Relaxed surfaces of GaZnSnAs3 (C2221)

Miller indices refer to the conventional cell with roughly a = 17.5 Å, b = 5.8 Å, c = 5.8 Å. A slab's termination, or an adsorbate's site, needn't be the most stable one. Unless it was free, the lattice is the bulk crystal's, which may come from another functional.

A (310) slab (18 As, 6 Ga, 6 Sn and 6 Zn atoms), relaxed in r2SCAN:
36
Lattice="5.804 0 0 0 12.3073 0 0 0 24.7465" pbc="T T F"
As 4.324 5.01 6.974
As 4.289 9.313 6.989
As 4.221 1.063 7.058
Ga 5.473 2.996 7.737
Sn 5.531 7.144 7.695
Zn 5.442 11.38 7.689
Zn 3.044 5.103 9.13
Ga 3.036 1.043 9.194
As 1.619 3.092 9.212
Sn 2.969 9.326 9.271
As 1.448 11.442 9.306
As 1.606 7.091 9.45
As 4.436 5.256 11.193
As 4.365 0.972 11.323
Sn 0.105 3.096 11.369
Zn 0.076 7.234 11.417
As 4.498 9.274 11.413
Ga 0.086 11.328 11.378
Zn 2.978 1.066 13.33
As 1.597 11.333 13.333
Sn 3.007 5.203 13.378
As 1.463 7.327 13.423
Ga 2.988 9.279 13.368
As 1.534 3.043 13.553
As 4.508 1.208 15.297
As 4.35 9.164 15.441
As 4.521 5.207 15.534
Sn 0.067 11.28 15.475
Zn 0.142 3.196 15.616
Ga 0.134 7.256 15.553
Ga 2.571 5.303 17.01
Sn 2.629 1.156 17.051
Zn 2.54 9.226 17.057
As 1.319 7.236 17.688
As 1.422 3.289 17.773
As 1.387 11.294 17.757

A (310) slab (18 As, 6 Ga, 6 Sn and 6 Zn atoms), relaxed in r2SCAN:
36
Lattice="5.804 0 0 0 12.3073 0 0 0 24.7323" pbc="T T F"
As 1.332 11.282 6.926
As 1.492 7.192 6.951
As 1.303 3.229 7.128
Zn 2.56 9.294 7.614
Sn 2.568 1.029 7.702
Ga 2.603 5.204 7.775
As 4.467 9.456 9.122
Zn 0.19 11.406 9.143
Sn 0.114 7.271 9.163
Ga 0.053 3.135 9.288
As 4.504 1.072 9.434
As 4.413 5.125 9.376
As 1.591 3.165 11.251
Sn 3.017 9.353 11.326
As 1.475 11.475 11.274
Ga 2.988 1.121 11.418
Zn 2.966 5.202 11.38
As 1.522 7.195 11.393
As 4.424 5.325 13.339
Ga 0.086 11.398 13.314
Sn 0.115 3.167 13.407
Zn 0.064 7.317 13.352
As 4.377 1.044 13.458
As 4.493 9.354 13.481
As 1.602 11.447 15.298
As 1.511 7.394 15.356
Ga 2.955 9.385 15.444
Zn 3.092 1.113 15.59
As 1.565 3.063 15.611
Sn 3.016 5.249 15.57
Ga 5.505 7.315 16.957
Sn 5.47 11.49 17.03
Zn 5.462 3.225 17.118
As 4.205 9.29 17.604
As 4.234 1.237 17.806
As 4.394 5.328 17.781

A (011) slab (36 As, 12 Ga, 12 Sn and 12 Zn atoms), relaxed in r2SCAN:
72
Lattice="8.1947 0 0 0 17.4551 0 0 0 24.7336" pbc="T T F"
As 0.015 11.688 6.938
As 4.013 17.331 6.94
As 4.179 5.649 7.05
As 4.13 11.695 7.037
As 0.079 17.364 7.016
As 8.135 5.662 7.087
Zn 2.096 1.136 7.695
Sn 6.076 1.133 7.655
Sn 2.071 6.936 7.707
Zn 6.137 6.896 7.728
Ga 2.009 12.792 7.729
Ga 6.236 12.822 7.739
Zn 0.005 10.447 9.091
Zn 4.132 16.154 9.124
As 2.07 3.027 9.219
Ga 0.03 4.435 9.221
Ga 4.102 4.454 9.219
As 6.315 8.832 9.171
Sn 4.145 10.283 9.251
As 2.223 14.593 9.345
Sn 0.047 16.039 9.282
As 6.156 3.064 9.375
As 1.928 8.892 9.386
As 6.056 14.604 9.385
As 4.21 0.071 11.208
As 0.043 11.805 11.191
As 0.117 5.813 11.292
As 4.035 5.844 11.283
Zn 2.061 7.318 11.337
Sn 6.188 7.346 11.349
Sn 2.072 1.573 11.4
Zn 6.16 1.557 11.366
As 4.142 11.775 11.432
Ga 2.103 13.184 11.394
Ga 6.184 13.19 11.415
As 8.122 0.074 11.453
As 6.174 3.048 13.301
Ga 0.02 4.456 13.339
Ga 4.133 4.462 13.319
As 2.195 8.801 13.281
Sn 0.05 10.3 13.333
Zn 4.156 10.285 13.368
As 2.005 14.54 13.441
Zn 0.061 16.046 13.397
Sn 4.129 16.074 13.385
As 2.079 3.078 13.543
As 6.107 8.799 13.525
As 6.282 14.572 13.451
As 0.195 0.164 15.348
As 4.261 5.877 15.348
As 8.093 5.865 15.389
As 4.161 11.791 15.358
Sn 6.172 1.556 15.482
Sn 2.076 7.312 15.451
As 0.052 11.755 15.515
Ga 2.092 13.162 15.513
Ga 6.215 13.182 15.514
As 4.002 0.104 15.563
Zn 2.118 1.719 15.643
Zn 6.185 7.426 15.609
Ga 0.113 4.064 17.004
Ga 4.081 4.094 16.995
Zn 0.026 9.864 17.038
Zn 4.18 15.623 17.006
Sn 0.051 15.663 17.027
Sn 4.241 9.86 17.078
As 2.182 14.39 17.646
As 6.187 2.967 17.696
As 2.044 8.637 17.718
As 6.138 14.376 17.684
As 2.107 2.96 17.796
As 6.304 8.603 17.794

A (100) slab (24 As, 8 Ga, 8 Sn and 8 Zn atoms), relaxed in r2SCAN:
48
Lattice="5.804 0 0 0 11.5701 0 0 0 31.7351" pbc="T T F"
As 4.94 0.906 7.07
As 0.864 10.664 7.07
Sn 2.902 5.785 8.371
Sn 2.902 0 8.55
Zn 5.464 2.412 8.874
Zn 0.34 9.158 8.874
As 4.371 4.29 10.016
As 1.433 7.28 10.016
As 1.497 1.541 10.175
As 4.307 10.029 10.175
Ga 0 5.785 11.431
Ga 0 0 11.475
Ga 2.933 2.947 11.554
Ga 2.871 8.623 11.554
As 4.306 1.384 12.893
As 1.509 4.451 12.884
As 4.295 7.119 12.884
As 1.498 10.186 12.893
Zn 2.902 0 14.37
Sn 0.01 2.898 14.38
Zn 2.902 5.785 14.392
Sn 5.794 8.672 14.38
As 1.451 1.307 15.868
As 4.353 4.477 15.868
As 1.451 7.093 15.868
As 4.353 10.263 15.868
Zn 0 5.785 17.343
Zn 0 0 17.366
Sn 2.892 2.898 17.355
Sn 2.912 8.672 17.355
As 4.4 1.384 18.842
As 1.404 10.186 18.842
As 1.393 4.451 18.851
As 4.411 7.119 18.851
Ga 5.773 2.947 20.181
Ga 0.031 8.623 20.181
Ga 2.902 0 20.261
Ga 2.902 5.785 20.304
As 1.405 1.541 21.56
As 4.399 10.029 21.56
As 4.335 4.29 21.72
As 1.469 7.28 21.72
Zn 3.242 2.412 22.861
Zn 2.562 9.158 22.861
Sn 0 0 23.185
Sn 0 5.785 23.364
As 3.766 0.906 24.665
As 2.038 10.664 24.665

A (201) slab (36 As, 12 Ga, 12 Sn and 12 Zn atoms), relaxed in r2SCAN with the first 30 atoms held:
72
Lattice="10.873 0 0 3.078 11.1532 0 0 0 28.7786" pbc="T T F"
Zn 2.669 2.264 11.592
Zn 4.208 7.841 11.592
As 4.987 2.971 11.973
As 6.526 8.547 11.973
Zn 6.616 1.175 12.354
Zn 8.155 6.752 12.354
As 8.913 1.968 12.688
As 10.452 7.544 12.688
Ga 10.473 0.11 13.178
Ga 12.012 5.687 13.178
As 1.853 1.063 13.569
As 3.392 6.639 13.569
Sn 4.998 4.622 14
Sn 6.537 10.198 14
As 5.846 0.041 14.389
As 7.385 5.618 14.389
Sn 8.923 3.539 14.778
Sn 10.462 9.115 14.778
As 11.337 4.447 15.21
As 12.876 10.023 15.21
Ga 1.91 2.474 15.601
Ga 3.449 8.05 15.601
As 4.201 3.268 16.091
As 5.74 8.845 16.091
Zn 5.767 1.409 16.425
Zn 7.306 6.986 16.425
As 8.086 2.116 16.806
As 9.624 7.692 16.806
Zn 9.714 0.32 17.187
Zn 11.253 5.897 17.187
As 2.476 8.944 7.358
As 7.2 8.584 7.641
As 5.947 2.991 7.719
Zn 4.76 7.953 8.043
Zn 3.897 2.037 8.294
As 9.68 2.074 8.581
Ga 8.922 7.097 8.617
Ga 7.379 1.375 8.839
Sn 1.946 5.043 8.816
As 11.579 7.535 8.755
Sn 3.045 10.925 9.059
As 2.457 0.734 9.587
As 4.152 6.316 9.666
Sn 5.898 4.447 9.943
Sn 7.28 9.933 9.878
As 8.378 5.332 10.327
As 9.74 10.801 10.38
Ga 9.81 3.286 10.764
Ga 11.311 8.883 10.827
As 1.159 4.178 11.229
As 13.535 9.721 11.324
As 1.102 1.191 17.468
As 2.686 6.736 17.553
Ga 5.645 10.47 17.915
Ga 4.159 4.836 18.03
As 4.868 0.18 18.381
As 6.453 5.829 18.461
Sn 9.596 9.372 18.83
Sn 8.149 3.74 18.907
As 12.042 10.104 19.092
As 10.661 4.52 19.232
Sn 1.48 2.399 19.748
Ga 5.389 1.929 19.994
Sn 2.378 7.881 19.955
As 4.66 9.44 19.953
Ga 6.6 7.747 20.067
As 3.721 3.719 20.219
Zn 9.913 6.329 20.519
Zn 9.348 0.688 20.686
As 7.546 2.39 21.061
As 8.74 8.28 21.108
As 0.897 0.373 21.402

A (111) slab (18 As, 6 Ga, 6 Sn and 6 Zn atoms), relaxed in r2SCAN with the first 12 atoms held:
36
Lattice="8.1947 0 0 2.042 8.9648 0 0 0 25.3207" pbc="T T F"
As 2.081 1.047 11.129
As 6.168 1.004 11.314
Ga 4.124 2.381 11.54
Ga 8.221 2.37 11.537
As 6.278 6.648 12.433
As 1.971 6.6 12.638
Sn 4.124 8.064 12.874
Zn 8.221 8.078 12.877
As 8.323 3.259 13.844
As 4.036 3.256 13.855
Zn 2.082 4.702 14.189
Sn 6.179 4.715 14.192
As 2.024 1.879 6.963
As 6.139 1.903 7.033
Ga 4.02 2.792 7.948
Ga 8.246 2.826 7.947
As 2.126 7.512 8.223
Zn 1.93 0.133 8.753
As 5.967 7.679 8.845
Sn 8.227 8.951 8.846
As 4.2 4.224 9.906
As 8.133 4.241 9.925
Zn 6.161 5.673 10.141
Sn 2.08 5.756 10.144
As 6.169 0.011 15.163
As 2.075 0.094 15.293
Ga 4.184 1.43 15.532
Ga 8.154 1.438 15.537
As 2.007 5.799 16.45
Zn 4.129 6.896 16.39
As 6.182 5.696 16.64
Sn 8.178 7.375 17.336
Sn 2.074 3.484 17.563
Zn 6.166 3.465 17.57
As 4.196 2.09 17.915
As 8.144 2.091 17.929
